Relaxed structures: Fm-3m LiCl(100) on P-4m2 HgCdTe2(100) [zincblende (110)]

9 cells of LiCl(100) on 4 of HgCdTe2(100), with [01-2] along [021]; the film is strained by +4.9% and −0.9% in the plane and −1.2% along its normal. The learned potential PET-MAD placed the film on the substrate, for up to three pairs of terminations. DFT then relaxed up to 6 Å on each side of the interface, with the rest of the substrate held and the rest of the film rigid, and the same atoms of each slab alone.

The interface (20 Cd, 72 Cl, 20 Hg, 72 Li and 40 Te atoms), relaxed in r2SCAN+rVV10:
224
Lattice="9.2178 6.5552 0 -9.2178 6.5552 0 0 0 56" pbc="T T F"
Te 0.003 1.51 7.062
Te -4.606 8.066 7.062
Te 0.003 8.066 7.062
Te 4.612 8.066 7.062
Cd -2.301 2.846 7.882
Cd 2.307 2.846 7.882
Cd -2.302 9.401 7.882
Cd 2.307 9.401 7.882
Hg 0.003 0.12 9.485
Hg -4.606 6.675 9.485
Hg 0.003 6.675 9.485
Hg 4.612 6.675 9.485
Te -6.912 4.975 9.653
Te -2.304 4.975 9.653
Te 2.305 4.975 9.653
Te 6.914 4.975 9.653
Te 0 1.646 11.907
Cd -2.304 3.278 11.907
Cd 2.304 3.278 11.907
Te -4.609 8.201 11.907
Te 0 8.201 11.907
Te 4.609 8.201 11.907
Cd -2.304 9.833 11.907
Cd 2.304 9.833 11.907
Hg 0 0 14.212
Te -2.304 4.909 14.212
Te 2.304 4.909 14.212
Hg -4.609 6.555 14.212
Hg 0 6.555 14.212
Hg 4.609 6.555 14.212
Te -2.304 11.464 14.212
Te 2.304 11.464 14.212
Te 0 1.646 16.516
Cd -2.304 3.278 16.516
Cd 2.304 3.278 16.516
Te -4.609 8.201 16.516
Te 0 8.201 16.516
Te 4.609 8.201 16.516
Cd -2.304 9.833 16.516
Cd 2.304 9.833 16.516
Hg 0 0 18.821
Te -2.304 4.909 18.821
Te 2.304 4.909 18.821
Hg -4.609 6.555 18.821
Hg 0 6.555 18.821
Hg 4.609 6.555 18.821
Te -2.304 11.464 18.821
Te 2.304 11.464 18.821
Te 0 1.646 21.125
Cd -2.304 3.278 21.125
Cd 2.304 3.278 21.125
Te -4.609 8.201 21.125
Te 0 8.201 21.125
Te 4.609 8.201 21.125
Cd -2.304 9.833 21.125
Cd 2.304 9.833 21.125
Hg 0 0 23.43
Te -2.304 4.909 23.43
Te 2.304 4.909 23.43
Hg -4.609 6.555 23.43
Hg 0 6.555 23.43
Hg 4.609 6.555 23.43
Te -2.304 11.464 23.43
Te 2.304 11.464 23.43
Te -0.03 1.675 25.721
Te 4.597 8.234 25.731
Te -4.616 8.272 25.681
Te 0.004 8.275 25.695
Cd -2.32 3.339 25.801
Cd 2.272 3.318 25.774
Cd -2.307 9.899 25.805
Cd 2.314 9.912 25.824
Hg 0.006 6.123 27.445
Hg 4.596 6.088 27.506
Hg -4.609 6.154 27.462
Hg -0.016 12.66 27.524
Te 2.269 4.748 28.177
Te -2.314 4.829 28.185
Te -2.322 11.314 28.23
Te 2.315 11.385 28.231
Cl -7.298 7.587 31.242
Cl -2.174 8.269 31.24
Cl -1.107 3.167 31.333
Cl 4.03 3.919 31.328
Cl -4.249 5.38 31.334
Cl 0.86 6.142 31.321
Cl 6.006 6.887 31.284
Cl 2.963 8.972 31.289
Cl -0.105 11.204 31.327
Li 1.434 3.57 31.427
Li -6.782 4.992 31.402
Li -2.643 10.809 31.386
Li -0.612 0.677 31.502
Li -3.686 2.827 31.476
Li -1.694 5.739 31.451
Li 3.478 6.502 31.501
Li -4.729 7.975 31.476
Li 0.404 8.652 31.473
Li -1.127 3.2 33.811
Cl 1.427 3.561 33.849
Li 3.993 3.929 33.812
Cl -6.783 5.018 33.846
Li -4.23 5.38 33.813
Li 0.887 6.109 33.81
Li 6.024 6.84 33.797
Li -7.288 7.568 33.783
Li -2.173 8.301 33.785
Li 2.956 9.033 33.8
Cl -2.672 10.844 33.839
Li -0.12 11.201 33.814
Cl -0.628 0.641 33.871
Cl -3.706 2.833 33.867
Cl -1.668 5.747 33.857
Cl 3.464 6.469 33.872
Cl -4.73 7.929 33.86
Cl 0.384 8.66 33.863
Li -0.634 0.647 36.348
Li -3.706 2.832 36.348
Cl -1.146 3.196 36.348
Li 1.415 3.56 36.348
Cl 3.975 3.924 36.348
Li -6.779 5.017 36.348
Cl -4.218 5.381 36.348
Li -1.658 5.745 36.348
Cl 0.903 6.109 36.348
Li 3.463 6.473 36.348
Cl 6.024 6.838 36.348
Cl -7.291 7.566 36.348
Li -4.73 7.93 36.348
Cl -2.17 8.294 36.348
Li 0.391 8.659 36.348
Cl 2.951 9.023 36.348
Li -2.682 10.844 36.348
Cl -0.121 11.208 36.348
Cl -0.634 0.647 38.859
Cl -3.706 2.832 38.859
Li -1.146 3.196 38.859
Cl 1.415 3.56 38.859
Li 3.975 3.924 38.859
Cl -6.779 5.017 38.859
Li -4.218 5.381 38.859
Cl -1.658 5.745 38.859
Li 0.903 6.109 38.859
Cl 3.463 6.473 38.859
Li 6.024 6.838 38.859
Li -7.291 7.566 38.859
Cl -4.73 7.93 38.859
Li -2.17 8.294 38.859
Cl 0.391 8.659 38.859
Li 2.951 9.023 38.859
Cl -2.682 10.844 38.859
Li -0.121 11.208 38.859
Li -0.634 0.647 41.371
Li -3.706 2.832 41.371
Cl -1.146 3.196 41.371
Li 1.415 3.56 41.371
Cl 3.975 3.924 41.371
Li -6.779 5.017 41.371
Cl -4.218 5.381 41.371
Li -1.658 5.745 41.371
Cl 0.903 6.109 41.371
Li 3.463 6.473 41.371
Cl 6.024 6.838 41.371
Cl -7.291 7.566 41.371
Li -4.73 7.93 41.371
Cl -2.17 8.294 41.371
Li 0.391 8.659 41.371
Cl 2.951 9.023 41.371
Li -2.682 10.844 41.371
Cl -0.121 11.208 41.371
Cl -0.634 0.647 43.882
Cl -3.706 2.832 43.882
Li -1.146 3.196 43.882
Cl 1.415 3.56 43.882
Li 3.975 3.924 43.882
Cl -6.779 5.017 43.882
Li -4.218 5.381 43.882
Cl -1.658 5.745 43.882
Li 0.903 6.109 43.882
Cl 3.463 6.473 43.882
Li 6.024 6.838 43.882
Li -7.291 7.566 43.882
Cl -4.73 7.93 43.882
Li -2.17 8.294 43.882
Cl 0.391 8.659 43.882
Li 2.951 9.023 43.882
Cl -2.682 10.844 43.882
Li -0.121 11.208 43.882
Li -0.622 0.655 46.429
Li -3.695 2.84 46.429
Cl -1.146 3.195 46.364
Li 1.426 3.569 46.429
Cl 3.975 3.924 46.364
Li -6.768 5.026 46.429
Cl -4.219 5.38 46.364
Li -1.647 5.754 46.429
Cl 0.902 6.109 46.364
Li 3.474 6.482 46.429
Cl 6.023 6.837 46.364
Cl -7.291 7.566 46.364
Li -4.719 7.939 46.429
Cl -2.171 8.294 46.364
Li 0.402 8.667 46.429
Cl 2.951 9.022 46.364
Li -2.671 10.852 46.429
Cl -0.122 11.207 46.364
Li -1.144 3.201 48.766
Li 3.977 3.93 48.766
Li -4.216 5.386 48.766
Li 0.905 6.115 48.766
Li 6.026 6.843 48.766
Li -7.289 7.571 48.766
Li -2.168 8.3 48.766
Li 2.953 9.028 48.766
Li -0.12 11.213 48.766
Cl -0.632 0.647 48.938
Cl -3.704 2.832 48.938
Cl 1.417 3.56 48.938
Cl -6.777 5.017 48.938
Cl -1.656 5.745 48.938
Cl 3.465 6.474 48.938
Cl -4.729 7.93 48.938
Cl 0.392 8.659 48.938
Cl -2.68 10.844 48.938

The strained slab of Fm-3m LiCl(100) alone (72 Cl and 72 Li atoms), relaxed in r2SCAN+rVV10:
144
Lattice="9.2178 6.5552 0 -9.2178 6.5552 0 0 0 30.72" pbc="T T F"
Cl -1.154 3.195 6.541
Cl 3.98 3.923 6.538
Cl -4.223 5.38 6.542
Cl 0.9 6.107 6.536
Cl 6.026 6.836 6.541
Cl -7.29 7.565 6.541
Cl -2.172 8.3 6.538
Cl 2.956 9.018 6.536
Cl -0.117 11.207 6.54
Li -0.658 0.652 6.72
Li -3.718 2.833 6.718
Li 1.416 3.575 6.718
Li -6.779 5.032 6.714
Li -1.66 5.747 6.718
Li 3.482 6.476 6.715
Li -4.752 7.934 6.72
Li 0.402 8.659 6.717
Li -2.672 10.813 6.72
Li -1.148 3.199 9.038
Li 3.975 3.927 9.044
Li -4.221 5.378 9.04
Li 0.905 6.108 9.04
Li 6.025 6.834 9.039
Li -7.292 7.571 9.04
Li -2.176 8.296 9.032
Li 2.948 9.031 9.043
Li -0.121 11.213 9.037
Cl -0.632 0.646 9.111
Cl -3.708 2.832 9.11
Cl 1.412 3.562 9.11
Cl -6.776 5.017 9.11
Cl -1.659 5.745 9.111
Cl 3.465 6.472 9.111
Cl -4.732 7.935 9.111
Cl 0.395 8.658 9.111
Cl -2.68 10.844 9.112
Li -0.634 0.647 11.594
Li -3.706 2.832 11.594
Cl -1.146 3.196 11.594
Li 1.415 3.56 11.594
Cl 3.975 3.924 11.594
Li -6.779 5.017 11.594
Cl -4.218 5.381 11.594
Li -1.658 5.745 11.594
Cl 0.903 6.109 11.594
Li 3.463 6.473 11.594
Cl 6.024 6.838 11.594
Cl -7.291 7.566 11.594
Li -4.73 7.93 11.594
Cl -2.17 8.294 11.594
Li 0.391 8.659 11.594
Cl 2.951 9.023 11.594
Li -2.682 10.844 11.594
Cl -0.121 11.208 11.594
Cl -0.634 0.647 14.105
Cl -3.706 2.832 14.105
Li -1.146 3.196 14.105
Cl 1.415 3.56 14.105
Li 3.975 3.924 14.105
Cl -6.779 5.017 14.105
Li -4.218 5.381 14.105
Cl -1.658 5.745 14.105
Li 0.903 6.109 14.105
Cl 3.463 6.473 14.105
Li 6.024 6.838 14.105
Li -7.291 7.566 14.105
Cl -4.73 7.93 14.105
Li -2.17 8.294 14.105
Cl 0.391 8.659 14.105
Li 2.951 9.023 14.105
Cl -2.682 10.844 14.105
Li -0.121 11.208 14.105
Li -0.634 0.647 16.616
Li -3.706 2.832 16.616
Cl -1.146 3.196 16.616
Li 1.415 3.56 16.616
Cl 3.975 3.924 16.616
Li -6.779 5.017 16.616
Cl -4.218 5.381 16.616
Li -1.658 5.745 16.616
Cl 0.903 6.109 16.616
Li 3.463 6.473 16.616
Cl 6.024 6.838 16.616
Cl -7.291 7.566 16.616
Li -4.73 7.93 16.616
Cl -2.17 8.294 16.616
Li 0.391 8.659 16.616
Cl 2.951 9.023 16.616
Li -2.682 10.844 16.616
Cl -0.121 11.208 16.616
Cl -0.634 0.647 19.128
Cl -3.706 2.832 19.128
Li -1.146 3.196 19.128
Cl 1.415 3.56 19.128
Li 3.975 3.924 19.128
Cl -6.779 5.017 19.128
Li -4.218 5.381 19.128
Cl -1.658 5.745 19.128
Li 0.903 6.109 19.128
Cl 3.463 6.473 19.128
Li 6.024 6.838 19.128
Li -7.291 7.566 19.128
Cl -4.73 7.93 19.128
Li -2.17 8.294 19.128
Cl 0.391 8.659 19.128
Li 2.951 9.023 19.128
Cl -2.682 10.844 19.128
Li -0.121 11.208 19.128
Cl -1.146 3.195 21.61
Cl 3.975 3.924 21.61
Cl -4.219 5.38 21.61
Cl 0.902 6.109 21.61
Cl 6.023 6.837 21.61
Cl -7.291 7.566 21.61
Cl -2.171 8.294 21.61
Cl 2.951 9.022 21.61
Cl -0.122 11.207 21.61
Li -0.622 0.655 21.675
Li -3.695 2.84 21.675
Li 1.426 3.569 21.675
Li -6.768 5.026 21.675
Li -1.647 5.754 21.675
Li 3.474 6.482 21.675
Li -4.719 7.939 21.675
Li 0.402 8.667 21.675
Li -2.671 10.852 21.675
Li -1.144 3.201 24.011
Li 3.977 3.93 24.011
Li -4.216 5.386 24.011
Li 0.905 6.115 24.011
Li 6.026 6.843 24.011
Li -7.289 7.571 24.011
Li -2.168 8.3 24.011
Li 2.953 9.028 24.011
Li -0.12 11.213 24.011
Cl -0.632 0.647 24.184
Cl -3.704 2.832 24.184
Cl 1.417 3.56 24.184
Cl -6.777 5.017 24.184
Cl -1.656 5.745 24.184
Cl 3.465 6.474 24.184
Cl -4.729 7.93 24.184
Cl 0.392 8.659 24.184
Cl -2.68 10.844 24.184

The interface (20 Cd, 72 Cl, 20 Hg, 72 Li and 40 Te atoms), relaxed in r2SCAN+rVV10:
224
Lattice="9.2178 6.5552 0 -9.2178 6.5552 0 0 0 56" pbc="T T F"
Te -2.307 4.779 7.069
Te 2.302 4.779 7.069
Te -2.307 11.334 7.069
Te 2.302 11.334 7.069
Hg -4.61 6.106 7.868
Hg -0.001 6.106 7.868
Hg 4.608 6.106 7.868
Hg -0.001 12.661 7.868
Cd -2.302 3.359 9.509
Cd 2.307 3.359 9.509
Cd -2.302 9.914 9.509
Cd 2.307 9.914 9.509
Te 0.002 1.704 9.611
Te -4.607 8.259 9.611
Te 0.002 8.259 9.611
Te 4.611 8.259 9.611
Hg 0 0 11.892
Te -2.304 4.909 11.892
Te 2.304 4.909 11.892
Hg -4.609 6.555 11.892
Hg 0 6.555 11.892
Hg 4.609 6.555 11.892
Te -2.304 11.464 11.892
Te 2.304 11.464 11.892
Te 0 1.646 14.196
Cd -2.304 3.278 14.196
Cd 2.304 3.278 14.196
Te -4.609 8.201 14.196
Te 0 8.201 14.196
Te 4.609 8.201 14.196
Cd -2.304 9.833 14.196
Cd 2.304 9.833 14.196
Hg 0 0 16.5
Te -2.304 4.909 16.5
Te 2.304 4.909 16.5
Hg -4.609 6.555 16.5
Hg 0 6.555 16.5
Hg 4.609 6.555 16.5
Te -2.304 11.464 16.5
Te 2.304 11.464 16.5
Te 0 1.646 18.805
Cd -2.304 3.278 18.805
Cd 2.304 3.278 18.805
Te -4.609 8.201 18.805
Te 0 8.201 18.805
Te 4.609 8.201 18.805
Cd -2.304 9.833 18.805
Cd 2.304 9.833 18.805
Hg 0 0 21.109
Te -2.304 4.909 21.109
Te 2.304 4.909 21.109
Hg -4.609 6.555 21.109
Hg 0 6.555 21.109
Hg 4.609 6.555 21.109
Te -2.304 11.464 21.109
Te 2.304 11.464 21.109
Te 0 1.646 23.414
Cd -2.304 3.278 23.414
Cd 2.304 3.278 23.414
Te -4.609 8.201 23.414
Te 0 8.201 23.414
Te 4.609 8.201 23.414
Cd -2.304 9.833 23.414
Cd 2.304 9.833 23.414
Te -6.888 4.969 25.685
Te -2.281 4.966 25.676
Te 2.332 4.988 25.652
Te 6.943 4.997 25.657
Hg 0.044 0.111 25.829
Hg -4.568 6.653 25.811
Hg 0.035 6.659 25.8
Hg 4.641 6.671 25.819
Cd -2.298 9.44 27.434
Cd -2.31 2.856 27.463
Cd 2.314 2.897 27.45
Cd 2.294 9.414 27.476
Te 0.013 1.565 28.218
Te -4.605 8.116 28.194
Te -0.024 8.066 28.195
Te 4.597 8.072 28.221
Cl 4.696 4.792 31.242
Cl 2.615 1.909 31.342
Cl -0.433 4.109 31.25
Cl -3.466 6.239 31.347
Cl 1.672 6.984 31.349
Cl 6.763 7.726 31.343
Cl -1.497 9.217 31.33
Cl 3.641 9.963 31.287
Cl 0.609 12.047 31.282
Li 0.092 1.482 31.389
Li -0.911 6.623 31.408
Li 4.219 7.301 31.371
Li -4.018 8.778 31.426
Li -2.987 3.745 31.502
Li 2.132 4.462 31.491
Li 7.255 5.191 31.475
Li -6.06 5.903 31.456
Li 1.111 9.54 31.482
Li 2.64 1.89 33.826
Li -0.421 4.08 33.793
Li 4.702 4.808 33.792
Li -3.477 6.269 33.819
Li 1.646 6.994 33.822
Cl 4.197 7.359 33.844
Li 6.751 7.723 33.824
Li -1.465 9.176 33.822
Li 3.666 9.904 33.808
Li 0.607 12.093 33.803
Cl 0.088 1.531 33.85
Cl -2.982 3.713 33.879
Cl 2.139 4.444 33.875
Cl 7.253 5.175 33.871
Cl -6.06 5.903 33.868
Cl -0.924 6.632 33.854
Cl -4.017 8.817 33.86
Cl 1.109 9.543 33.874
Li 0.089 1.531 36.359
Cl 2.65 1.895 36.359
Li -2.983 3.716 36.359
Cl -0.423 4.08 36.359
Li 2.138 4.445 36.359
Cl 4.698 4.809 36.359
Li 7.259 5.173 36.359
Li -6.056 5.901 36.359
Cl -3.495 6.266 36.359
Li -0.935 6.63 36.359
Cl 1.626 6.994 36.359
Li 4.186 7.358 36.359
Cl 6.747 7.722 36.359
Li -4.008 8.815 36.359
Cl -1.447 9.179 36.359
Li 1.113 9.543 36.359
Cl 3.674 9.907 36.359
Cl 0.601 12.092 36.359
Cl 0.089 1.531 38.87
Li 2.65 1.895 38.87
Cl -2.983 3.716 38.87
Li -0.423 4.08 38.87
Cl 2.138 4.445 38.87
Li 4.698 4.809 38.87
Cl 7.259 5.173 38.87
Cl -6.056 5.901 38.87
Li -3.495 6.266 38.87
Cl -0.935 6.63 38.87
Li 1.626 6.994 38.87
Cl 4.186 7.358 38.87
Li 6.747 7.722 38.87
Cl -4.008 8.815 38.87
Li -1.447 9.179 38.87
Cl 1.113 9.543 38.87
Li 3.674 9.907 38.87
Li 0.601 12.092 38.87
Li 0.089 1.531 41.381
Cl 2.65 1.895 41.381
Li -2.983 3.716 41.381
Cl -0.423 4.08 41.381
Li 2.138 4.445 41.381
Cl 4.698 4.809 41.381
Li 7.259 5.173 41.381
Li -6.056 5.901 41.381
Cl -3.495 6.266 41.381
Li -0.935 6.63 41.381
Cl 1.626 6.994 41.381
Li 4.186 7.358 41.381
Cl 6.747 7.722 41.381
Li -4.008 8.815 41.381
Cl -1.447 9.179 41.381
Li 1.113 9.543 41.381
Cl 3.674 9.907 41.381
Cl 0.601 12.092 41.381
Cl 0.089 1.531 43.893
Li 2.65 1.895 43.893
Cl -2.983 3.716 43.893
Li -0.423 4.08 43.893
Cl 2.138 4.445 43.893
Li 4.698 4.809 43.893
Cl 7.259 5.173 43.893
Cl -6.056 5.901 43.893
Li -3.495 6.266 43.893
Cl -0.935 6.63 43.893
Li 1.626 6.994 43.893
Cl 4.186 7.358 43.893
Li 6.747 7.722 43.893
Cl -4.008 8.815 43.893
Li -1.447 9.179 43.893
Cl 1.113 9.543 43.893
Li 3.674 9.907 43.893
Li 0.601 12.092 43.893
Li 0.101 1.54 46.44
Cl 2.649 1.895 46.375
Li -2.972 3.725 46.44
Cl -0.423 4.08 46.375
Li 2.149 4.453 46.44
Cl 4.698 4.808 46.375
Li 7.27 5.182 46.44
Li -6.045 5.91 46.44
Cl -3.496 6.265 46.375
Li -0.924 6.638 46.44
Cl 1.625 6.993 46.375
Li 4.197 7.367 46.44
Cl 6.746 7.722 46.375
Li -3.996 8.823 46.44
Cl -1.448 9.178 46.375
Li 1.125 9.552 46.44
Cl 3.673 9.907 46.375
Cl 0.601 12.092 46.375
Li 2.652 1.901 48.776
Li -0.421 4.086 48.776
Li 4.7 4.814 48.776
Li -3.493 6.271 48.776
Li 1.627 6.999 48.776
Li 6.749 7.728 48.776
Li -1.445 9.184 48.776
Li 3.676 9.913 48.776
Li 0.603 12.098 48.776
Cl 0.091 1.531 48.949
Cl -2.981 3.716 48.949
Cl 2.14 4.445 48.949
Cl 7.261 5.173 48.949
Cl -6.054 5.902 48.949
Cl -0.933 6.63 48.949
Cl 4.188 7.358 48.949
Cl -4.006 8.815 48.949
Cl 1.115 9.543 48.949
